Relaxed structures: Fm-3m RbCl(100) on I-4 Cu2ZnSnS4(100)

5 cells of RbCl(100) on 2 of Cu2ZnSnS4(100), with [031] along [001]; the film is strained by +4.2% and +3.9% in the plane and −0.9% along its normal. The learned potential PET-MAD placed the film on the substrate, for up to three pairs of terminations. DFT then relaxed up to 6 Å on each side of the interface, with the rest of the substrate held and the rest of the film rigid, and the same atoms of each slab alone.

The interface (30 Cl, 36 Cu, 30 Rb, 72 S, 18 Sn and 18 Zn atoms), relaxed in r2SCAN+rVV10:
204
Lattice="0 10.7689 0 -10.7916 0 0 0 0 57.6" pbc="T T F"
S -9.363 9.623 6.806
S -3.967 9.623 6.806
S -6.854 6.584 6.871
S -1.458 6.584 6.871
Sn -8.13 8.156 8.12
Sn -2.735 8.156 8.12
Cu -10.537 10.191 8.512
Cu -5.141 10.191 8.512
Zn -5.644 5.97 8.57
Zn -0.248 5.97 8.57
Cu -8.105 2.675 9.338
Cu -2.709 2.675 9.338
S -9.551 1.166 9.664
S -4.156 1.166 9.664
S -6.653 4.163 9.716
S -1.258 4.163 9.716
S -9.369 6.748 9.814
S -3.973 6.748 9.814
S -6.733 9.38 9.794
S -1.338 9.38 9.794
Cu -8.063 5.372 11.091
Cu -2.667 5.372 11.091
Cu -10.773 8.05 11.075
Cu -5.377 8.05 11.075
Zn -8.083 10.719 11.088
Zn -2.687 10.719 11.088
Sn -10.763 2.676 11.179
Sn -5.367 2.676 11.179
S -6.69 6.687 12.39
S -1.294 6.687 12.39
S -9.53 9.462 12.429
S -4.134 9.462 12.429
S -9.329 4.11 12.525
S -3.933 4.11 12.525
S -6.816 1.28 12.553
S -1.42 1.28 12.553
Cu -5.396 0 13.817
Cu 0 0 13.817
Cu -8.094 2.692 13.817
Cu -2.698 2.692 13.817
Zn -5.396 5.385 13.817
Zn 0 5.385 13.817
Sn -8.094 8.077 13.817
Sn -2.698 8.077 13.817
S -9.399 1.3 15.087
S -4.003 1.3 15.087
S -6.823 4.085 15.122
S -1.428 4.085 15.122
S -9.486 6.684 15.244
S -4.091 6.684 15.244
S -6.666 9.469 15.21
S -1.27 9.469 15.21
Zn -8.094 0 16.515
Zn -2.698 0 16.515
Sn -5.396 2.692 16.515
Sn 0 2.692 16.515
Cu -8.094 5.385 16.515
Cu -2.698 5.385 16.515
Cu -5.396 8.077 16.515
Cu 0 8.077 16.515
S -6.701 6.684 17.785
S -1.305 6.684 17.785
S -9.521 9.469 17.82
S -4.125 9.469 17.82
S -6.789 1.3 17.942
S -1.393 1.3 17.942
S -9.364 4.085 17.908
S -3.968 4.085 17.908
Cu -5.396 0 19.213
Cu 0 0 19.213
Cu -8.094 2.692 19.213
Cu -2.698 2.692 19.213
Zn -5.396 5.385 19.213
Zn 0 5.385 19.213
Sn -8.094 8.077 19.213
Sn -2.698 8.077 19.213
S -9.399 1.3 20.483
S -4.003 1.3 20.483
S -6.823 4.085 20.518
S -1.428 4.085 20.518
S -9.486 6.684 20.64
S -4.091 6.684 20.64
S -6.666 9.469 20.605
S -1.27 9.469 20.605
Zn -8.094 0 21.911
Zn -2.698 0 21.911
Sn -5.396 2.692 21.911
Sn 0 2.692 21.911
Cu -8.094 5.385 21.911
Cu -2.698 5.385 21.911
Cu -5.396 8.077 21.911
Cu 0 8.077 21.911
S -6.701 6.684 23.181
S -1.305 6.684 23.181
S -9.521 9.469 23.216
S -4.125 9.469 23.216
S -6.789 1.3 23.338
S -1.393 1.3 23.338
S -9.364 4.085 23.303
S -3.968 4.085 23.303
Cu -5.396 0 24.609
Cu 0 0 24.609
Cu -8.094 2.692 24.609
Cu -2.698 2.692 24.609
Zn -5.396 5.385 24.609
Zn 0 5.385 24.609
Sn -8.094 8.077 24.609
Sn -2.698 8.077 24.609
S -9.361 1.278 25.884
S -3.964 1.269 25.877
S -6.863 4.111 25.907
S -1.469 4.121 25.897
S -9.495 6.688 26.041
S -4.116 6.688 26.036
S -6.656 9.458 26.005
S -1.241 9.457 25.996
Sn -5.434 2.656 27.229
Sn -0.04 2.676 27.226
Cu -8.14 5.356 27.343
Cu -2.748 5.364 27.334
Zn -2.675 10.717 27.343
Cu -5.454 8.026 27.368
Cu -10.787 8.07 27.368
Zn -8.086 10.723 27.356
S -1.427 6.766 28.576
S -4.041 9.35 28.582
S -4.149 4.138 28.692
S -9.55 4.154 28.718
S -6.847 6.732 28.651
S -9.406 9.368 28.664
S -6.637 1.181 28.794
S -1.219 1.181 28.768
Cu -8.077 2.696 29.144
Cu -2.677 2.679 29.112
Zn -10.569 5.961 29.826
Zn -5.145 5.952 29.836
Cu -5.609 10.219 29.837
Cu -0.225 10.173 29.878
Sn -2.651 8.169 30.282
Sn -8.041 8.15 30.377
S -3.795 6.454 31.471
S -1.582 9.835 31.514
S -9.5 6.706 31.577
S -6.61 9.505 31.613
Cl -10.281 1.624 34.446
Cl -5.943 3.814 34.402
Rb -7.068 0.561 34.535
Rb -2.718 2.694 34.508
Cl -1.589 5.895 34.482
Cl -3.854 10.29 34.542
Rb -9.166 4.839 34.554
Rb -4.938 7.125 34.575
Cl -8.131 8.067 34.623
Rb -0.507 9.084 34.584
Rb -10.275 1.624 37.734
Cl -2.712 2.713 37.74
Rb -5.938 3.79 37.717
Rb -1.628 5.931 37.741
Cl -7.039 0.571 37.758
Cl -9.176 4.846 37.765
Cl -4.863 7.013 37.78
Rb -8.108 8.091 37.804
Cl -0.56 9.166 37.788
Rb -3.796 10.256 37.762
Rb -7.025 0.557 41.011
Cl -10.262 1.634 41.011
Rb -2.708 2.711 41.011
Cl -5.946 3.788 41.011
Rb -9.183 4.864 41.011
Cl -1.629 5.941 41.011
Rb -4.866 7.018 41.011
Cl -8.104 8.095 41.011
Rb -0.55 9.172 41.011
Cl -3.787 10.249 41.011
Cl -7.025 0.557 44.257
Rb -10.262 1.634 44.257
Cl -2.708 2.711 44.257
Rb -5.946 3.788 44.257
Cl -9.183 4.864 44.257
Rb -1.629 5.941 44.257
Cl -4.866 7.018 44.257
Rb -8.104 8.095 44.257
Cl -0.55 9.172 44.257
Rb -3.787 10.249 44.257
Rb -7.012 0.565 47.513
Cl -10.269 1.63 47.519
Rb -2.696 2.718 47.513
Cl -5.952 3.784 47.519
Rb -9.171 4.872 47.513
Cl -1.636 5.938 47.519
Rb -4.854 7.026 47.513
Cl -8.111 8.092 47.519
Rb -0.537 9.18 47.513
Cl -3.794 10.245 47.519
Rb -10.261 1.632 50.744
Rb -5.944 3.786 50.744
Rb -1.628 5.94 50.744
Rb -8.103 8.093 50.744
Rb -3.786 10.247 50.744
Cl -7.025 0.552 50.752
Cl -2.708 2.706 50.752
Cl -9.183 4.86 50.752
Cl -4.866 7.014 50.752
Cl -0.55 9.168 50.752

The strained slab of Fm-3m RbCl(100) alone (30 Cl and 30 Rb atoms), relaxed in r2SCAN+rVV10:
60
Lattice="0 10.7689 0 -10.7916 0 0 0 0 30.24" pbc="T T F"
Rb -7.013 0.561 7.019
Cl -10.251 1.632 7.008
Rb -2.699 2.71 7.022
Cl -5.945 3.787 7.013
Rb -9.177 4.859 7.018
Cl -1.626 5.946 7.009
Rb -4.863 7.025 7.015
Cl -8.095 8.097 6.993
Rb -0.532 9.162 7.015
Cl -3.778 10.244 7.004
Cl -7.014 0.555 10.235
Rb -10.247 1.634 10.24
Cl -2.697 2.71 10.233
Rb -5.927 3.787 10.242
Cl -9.176 4.866 10.234
Rb -1.618 5.942 10.24
Cl -4.86 7.021 10.233
Rb -8.093 8.092 10.236
Cl -0.538 9.172 10.232
Rb -3.775 10.249 10.238
Rb -7.016 0.56 13.505
Cl -10.254 1.637 13.505
Rb -2.7 2.714 13.505
Cl -5.937 3.791 13.505
Rb -9.175 4.867 13.505
Cl -1.62 5.944 13.505
Rb -4.858 7.021 13.505
Cl -8.095 8.098 13.505
Rb -0.541 9.175 13.505
Cl -3.779 10.252 13.505
Cl -7.016 0.56 16.752
Rb -10.254 1.637 16.752
Cl -2.7 2.714 16.752
Rb -5.937 3.791 16.752
Cl -9.175 4.867 16.752
Rb -1.62 5.944 16.752
Cl -4.858 7.021 16.752
Rb -8.095 8.098 16.752
Cl -0.541 9.175 16.752
Rb -3.779 10.252 16.752
Rb -7.004 0.568 20.008
Cl -10.26 1.633 20.014
Rb -2.687 2.721 20.008
Cl -5.944 3.787 20.014
Rb -9.162 4.875 20.008
Cl -1.627 5.941 20.014
Rb -4.845 7.029 20.008
Cl -8.102 8.095 20.014
Rb -0.529 9.183 20.008
Cl -3.785 10.249 20.014
Cl -7.016 0.555 23.247
Rb -10.252 1.635 23.238
Cl -2.7 2.709 23.247
Rb -5.936 3.789 23.238
Cl -9.174 4.863 23.247
Rb -1.619 5.943 23.238
Cl -4.858 7.017 23.247
Rb -8.094 8.096 23.238
Cl -0.541 9.171 23.247
Rb -3.777 10.25 23.238

The interface (30 Cl, 36 Cu, 30 Rb, 72 S, 18 Sn and 18 Zn atoms), relaxed in r2SCAN+rVV10:
204
Lattice="0 10.7689 0 -10.7916 0 0 0 0 57.6" pbc="T T F"
S -8.949 4.797 7.182
S -3.553 4.797 7.182
S -7.422 6.274 7.286
S -2.027 6.274 7.286
Sn -8.668 8.341 8.396
Sn -3.272 8.341 8.396
Zn -5.405 5.524 8.572
Zn -0.009 5.524 8.572
Cu -8.528 3.329 8.771
Cu -3.132 3.329 8.771
Cu -10.445 10.395 9.162
Cu -5.049 10.395 9.162
S -9.293 1.409 9.704
S -3.897 1.409 9.704
S -6.723 4.079 9.857
S -1.327 4.079 9.857
S -6.783 9.297 9.869
S -1.387 9.297 9.869
S -9.54 6.74 10.08
S -4.144 6.74 10.08
Cu -8.086 5.37 11.175
Cu -2.69 5.37 11.175
Zn -8.018 10.751 11.168
Zn -2.622 10.751 11.168
Sn -10.755 2.68 11.26
Sn -5.36 2.68 11.26
Cu -5.447 8.118 11.322
Cu -0.051 8.118 11.322
S -6.726 6.667 12.527
S -1.33 6.667 12.527
S -9.498 9.521 12.537
S -4.102 9.521 12.537
S -9.333 4.083 12.636
S -3.938 4.083 12.636
S -6.78 1.289 12.653
S -1.385 1.289 12.653
Cu -5.396 0 13.932
Cu 0 0 13.932
Cu -8.094 2.692 13.932
Cu -2.698 2.692 13.932
Zn -5.396 5.385 13.932
Zn 0 5.385 13.932
Sn -8.094 8.077 13.932
Sn -2.698 8.077 13.932
S -9.399 1.3 15.203
S -4.003 1.3 15.203
S -6.823 4.085 15.237
S -1.428 4.085 15.237
S -6.666 9.469 15.325
S -1.27 9.469 15.325
S -9.486 6.684 15.36
S -4.091 6.684 15.36
Zn -8.094 0 16.63
Zn -2.698 0 16.63
Sn -5.396 2.692 16.63
Sn 0 2.692 16.63
Cu -8.094 5.385 16.63
Cu -2.698 5.385 16.63
Cu -5.396 8.077 16.63
Cu 0 8.077 16.63
S -6.701 6.684 17.901
S -1.305 6.684 17.901
S -9.521 9.469 17.935
S -4.125 9.469 17.935
S -9.364 4.085 18.023
S -3.968 4.085 18.023
S -6.789 1.3 18.058
S -1.393 1.3 18.058
Cu -5.396 0 19.328
Cu 0 0 19.328
Cu -8.094 2.692 19.328
Cu -2.698 2.692 19.328
Zn -5.396 5.385 19.328
Zn 0 5.385 19.328
Sn -8.094 8.077 19.328
Sn -2.698 8.077 19.328
S -9.399 1.3 20.599
S -4.003 1.3 20.599
S -6.823 4.085 20.633
S -1.428 4.085 20.633
S -6.666 9.469 20.721
S -1.27 9.469 20.721
S -9.486 6.684 20.756
S -4.091 6.684 20.756
Zn -8.094 0 22.026
Zn -2.698 0 22.026
Sn -5.396 2.692 22.026
Sn 0 2.692 22.026
Cu -8.094 5.385 22.026
Cu -2.698 5.385 22.026
Cu -5.396 8.077 22.026
Cu 0 8.077 22.026
S -6.701 6.684 23.296
S -1.305 6.684 23.296
S -9.521 9.469 23.331
S -4.125 9.469 23.331
S -9.364 4.085 23.419
S -3.968 4.085 23.419
S -6.789 1.3 23.454
S -1.393 1.3 23.454
Cu -5.396 0 24.724
Cu 0 0 24.724
Cu -8.094 2.692 24.724
Cu -2.698 2.692 24.724
Zn -5.396 5.385 24.724
Zn 0 5.385 24.724
Sn -8.094 8.077 24.724
Sn -2.698 8.077 24.724
S -9.412 1.291 25.99
S -4.038 1.337 25.99
S -6.805 4.061 26.018
S -1.461 4.094 26.034
S -9.514 6.715 26.131
S -4.045 6.657 26.141
S -6.704 9.531 26.108
S -1.26 9.465 26.115
Cu -5.352 8.147 27.32
Sn -0.048 2.658 27.41
Cu -8.095 5.422 27.353
Zn -2.77 10.756 27.381
Sn -5.365 2.739 27.498
Cu -2.677 5.434 27.538
Cu -0.011 8.07 27.497
Zn -8.214 10.749 27.5
S -6.632 6.72 28.466
S -9.398 4.097 28.665
S -3.994 9.35 28.669
S -1.248 6.687 28.767
S -9.429 9.325 28.828
S -1.47 1.263 28.883
S -6.894 1.393 28.932
S -3.933 4.118 28.941
Cu -5.71 10.41 29.419
Cu -0.526 10.149 29.619
Cu -7.695 3.267 29.828
Cu -2.205 3.116 29.963
Zn -5.282 5.763 30.106
Zn -10.694 5.367 30.174
Sn -7.436 8.355 30.2
Sn -2.293 8.37 30.416
S -7.181 4.785 31.294
S -8.694 6.277 31.271
S -1.303 4.241 31.508
S -4.052 7.074 31.481
Cl -1.613 8.735 33.774
Cl -8.151 0.029 33.987
Rb -0.59 1.299 34.001
Rb -4.936 9.655 34.045
Cl -3.857 2.138 34.084
Rb -2.834 5.432 34.177
Rb -7.027 3.248 34.265
Cl -10.159 4.368 34.293
Cl -6.107 6.543 34.325
Rb -9.234 7.614 34.294
Rb -8.13 0.082 37.326
Cl -0.576 1.142 37.308
Rb -1.676 8.719 37.305
Cl -4.885 9.768 37.33
Rb -3.801 2.219 37.35
Cl -7.035 3.282 37.446
Rb -10.289 4.38 37.441
Cl -2.728 5.488 37.396
Rb -5.991 6.539 37.45
Cl -9.26 7.655 37.452
Cl -8.136 0.086 40.637
Rb -0.582 1.163 40.637
Cl -3.819 2.24 40.637
Rb -7.056 3.317 40.637
Cl -10.294 4.394 40.637
Rb -2.74 5.471 40.637
Cl -5.977 6.548 40.637
Rb -9.215 7.625 40.637
Cl -1.661 8.702 40.637
Rb -4.898 9.778 40.637
Rb -8.136 0.086 43.883
Cl -0.582 1.163 43.883
Rb -3.819 2.24 43.883
Cl -7.056 3.317 43.883
Rb -10.294 4.394 43.883
Cl -2.74 5.471 43.883
Rb -5.977 6.548 43.883
Cl -9.215 7.625 43.883
Rb -1.661 8.702 43.883
Cl -4.898 9.778 43.883
Cl -8.142 0.083 47.145
Rb -0.569 1.171 47.139
Cl -3.826 2.237 47.145
Rb -7.044 3.325 47.139
Cl -10.301 4.391 47.145
Rb -2.727 5.479 47.139
Cl -5.984 6.544 47.145
Rb -9.202 7.632 47.139
Cl -1.667 8.698 47.145
Rb -4.886 9.786 47.139
Rb -8.134 0.085 50.37
Cl -0.582 1.159 50.378
Rb -3.818 2.238 50.37
Cl -7.056 3.313 50.378
Rb -10.293 4.392 50.37
Cl -2.74 5.466 50.378
Rb -5.976 6.546 50.37
Cl -9.215 7.62 50.378
Rb -1.66 8.7 50.37
Cl -4.898 9.774 50.378
